Relaxed crystal structures

Y2MgIr2 (Immm), relaxed in r2SCAN:
{"group": "Immm", "cell": {"a": 4.253, "b": 5.917, "c": 8.297}, "sites": [["Y", "4i", 0, 0, 0.2954], ["Mg", "2b", 0, 0.5, 0.5], ["Ir", "4g", 0, 0.2776, 0]]}

Y3MgIn (Cmcm), relaxed in r2SCAN:
{"group": "Cmcm", "cell": {"a": 5.299, "b": 20.106, "c": 5.3}, "sites": [["Y", "4c", 0, 0.0592, 0.25], ["Y", "4c", 0, 0.2503, 0.25], ["Y", "4c", 0, 0.4409, 0.25], ["Mg", "4c", 0, 0.8463, 0.25], ["In", "4c", 0, 0.6556, 0.25]]}

Y2Zr2N3 (C2/m), relaxed in PBEsol:
{"group": "C2/m", "cell": {"a": 11.34, "b": 3.368, "c": 5.719, "beta": 104.64}, "sites": [["Y", "4i", 0.3792, 0, 0.1396], ["Zr", "4i", 0.1404, 0, 0.3526], ["N", "2a", 0, 0, 0], ["N", "4i", 0.2515, 0, 0.7411]]}

Y10Pb3Sn3 (P-62m), relaxed in r2SCAN:
{"group": "P-62m", "cell": {"a": 8.994, "c": 6.628}, "sites": [["Y", "3f", 0.2396, 0, 0], ["Y", "3g", 0.7606, 0, 0.5], ["Y", "4h", "1/3", "2/3", 0.2473], ["Sn", "3f", 0.6066, 0, 0], ["Pb", "3g", 0.3942, 0, 0.5]]}

Y3MgAl2 (P-3m1), relaxed in r2SCAN:
{"group": "P-3m1", "cell": {"a": 5.17, "c": 12.679}, "sites": [["Y", "2c", 0, 0, 0.244], ["Y", "2d", "1/3", "2/3", 0.0777], ["Y", "2d", "1/3", "2/3", 0.5826], ["Mg", "2d", "1/3", "2/3", 0.3304], ["Al", "1a", 0, 0, 0], ["Al", "1b", 0, 0, 0.5], ["Al", "2d", "1/3", "2/3", 0.8259]]}

Y2MgIr2 (P4/mbm), relaxed in r2SCAN:
{"group": "P4/mbm", "cell": {"a": 7.375, "c": 3.895}, "sites": [["Y", "4h", 0.1687, 0.6687, 0.5], ["Mg", "2a", 0, 0, 0], ["Ir", "4g", 0.3682, 0.8682, 0]]}
